Relaxed structures: YAg4Al8

One point defect at a time was put into YAg4Al8: Al vacancy (14-fold site); Ag-on-Al antisite (12-fold site). The perfect cell has 26 atoms. Its lattice was held, and the atoms relaxed.

YAg4Al8 (C2/m), relaxed in r2SCAN (VASP):
{"group": "C2/m", "cell": {"a": 10.6, "b": 9.089, "c": 5.454, "beta": 120.97}, "sites": [["Ag", "4e", 0.25, 0.25, 0], ["Ag", "4f", 0.25, 0.25, 0.5], ["Al", "4g", 0, 0.354, 0], ["Al", "4h", 0, 0.2163, 0.5], ["Al", "4i", 0.1464, 0.5, 0.6463], ["Al", "4i", 0.2166, 0, 0.7169], ["Y", "2a", 0, 0, 0]]}

YAg4Al8 (C2/m), relaxed in PBEsol (VASP):
{"group": "C2/m", "cell": {"a": 10.571, "b": 9.063, "c": 5.44, "beta": 120.97}, "sites": [["Ag", "4e", 0.25, 0.25, 0], ["Ag", "4f", 0.25, 0.25, 0.5], ["Al", "4g", 0, 0.3526, 0], ["Al", "4h", 0, 0.2148, 0.5], ["Al", "4i", 0.1478, 0.5, 0.6476], ["Al", "4i", 0.2155, 0, 0.7157], ["Y", "2a", 0, 0, 0]]}

A neutral Al vacancy (14-fold site) in YAg4Al8 (C2/m), 26-atom cell, relaxed in r2SCAN (VASP):
25
Lattice="-4.5445 4.5445 2.7271 4.5445 4.5445 2.7271 4.5445 4.5445 -8.1813" pbc="T T T"
Al 2.629 4.558 -5.45
Al 4.536 6.618 -5.437
Ag 2.239 6.827 -4.1
Ag 2.313 11.369 -4.081
Al 4.517 7.772 -2.799
Al 1.916 9.109 -2.752
Al 4.562 10.41 -2.807
Al 1.346 4.545 -2.727
Y 4.543 4.545 -2.727
Al 0.002 7.085 -2.707
Ag 2.239 2.262 -1.354
Ag 2.251 6.822 -1.357
Ag 6.795 6.811 -1.37
Ag 2.314 11.357 -1.362
Al 2.629 4.531 -0.004
Al 4.547 6.548 -0.02
Al 3.198 9.089 0
Al 0.017 3.223 0.079
Al -0.028 5.862 0.072
Ag -2.231 2.265 1.354
Ag 2.314 6.821 1.362
Y -4.519 4.545 2.727
Al 1.29 4.545 2.727
Al -0.008 7.015 2.71
Al 1.916 9.069 2.752

A neutral Al vacancy (14-fold site) in YAg4Al8 (C2/m), 26-atom cell, relaxed in PBEsol (VASP):
25
Lattice="-4.5317 4.5317 2.7198 4.5317 4.5317 2.7198 4.5317 4.5317 -8.1595" pbc="T T T"
Al 2.644 4.544 -5.436
Al 4.517 6.616 -5.425
Ag 2.232 6.808 -4.092
Ag 2.303 11.343 -4.068
Al 4.505 7.74 -2.783
Al 1.898 9.087 -2.762
Al 4.545 10.391 -2.785
Al 1.355 4.532 -2.72
Y 4.531 4.532 -2.72
Al 0.002 7.071 -2.702
Ag 2.248 6.807 -1.358
Ag 6.78 6.789 -1.362
Ag 2.298 11.318 -1.355
Ag 2.232 2.255 -1.347
Al 2.644 4.519 -0.004
Al 4.534 6.524 -0.018
Al 3.177 9.063 0
Al 0.013 3.204 0.066
Al -0.027 5.855 0.063
Ag -2.229 2.252 1.348
Ag 2.298 6.809 1.355
Y -4.504 4.532 2.72
Al 1.304 4.532 2.72
Al -0.015 6.979 2.705
Al 1.898 9.04 2.762

A neutral Ag-on-Al antisite (12-fold site) in YAg4Al8 (C2/m), 26-atom cell, relaxed in r2SCAN (VASP):
26
Lattice="-4.5445 4.5445 2.7271 4.5445 4.5445 2.7271 4.5445 4.5445 -8.1813" pbc="T T T"
Al 2.576 4.545 -5.454
Al 4.53 6.524 -5.452
Al 3.229 9.069 -5.454
Y 0.007 9.081 -5.428
Ag 2.259 6.8 -4.087
Ag 6.804 6.834 -4.094
Ag 2.243 11.27 -4.09
Ag 6.801 11.349 -4.091
Y 4.552 4.552 -2.753
Al -0.014 7.11 -2.73
Al 4.54 7.757 -2.708
Al 1.952 9.089 -2.727
Al 4.54 10.422 -2.746
Al 1.347 4.535 -2.625
Ag 6.801 6.829 -1.363
Ag 2.243 6.908 -1.365
Al 0.04 3.211 -0.018
Ag 2.666 4.545 0
Al 0.04 5.878 0.018
Al 4.512 6.492 -0.002
Al 3.229 9.109 0
Ag -2.291 6.724 1.355
Ag 2.254 6.909 1.373
Al 1.347 4.554 2.625
Al -0.032 7.141 2.73
Al 1.992 9.089 2.727

A neutral Ag-on-Al antisite (12-fold site) in YAg4Al8 (C2/m), 26-atom cell, relaxed in PBEsol (VASP):
26
Lattice="-4.5317 4.5317 2.7198 4.5317 4.5317 2.7198 4.5317 4.5317 -8.1595" pbc="T T T"
Al 2.577 4.532 -5.44
Al 4.519 6.497 -5.438
Al 3.218 9.047 -5.434
Y 0.008 9.054 -5.414
Ag 2.255 6.783 -4.078
Ag 6.787 6.812 -4.081
Ag 2.243 11.238 -4.077
Ag 6.78 11.319 -4.081
Y 4.54 4.541 -2.746
Al -0.013 7.098 -2.722
Al 4.529 7.724 -2.697
Al 1.934 9.063 -2.72
Al 4.529 10.403 -2.742
Al 1.36 4.518 -2.623
Ag 6.78 6.808 -1.359
Ag 2.243 6.889 -1.362
Al 0.043 3.187 -0.021
Ag 2.61 4.532 0
Al 0.043 5.877 0.021
Al 4.492 6.419 -0.002
Al 3.218 9.08 -0.005
Ag -2.285 6.705 1.351
Ag 2.247 6.89 1.369
Al 1.36 4.546 2.623
Al -0.04 7.176 2.722
Al 1.999 9.063 2.72
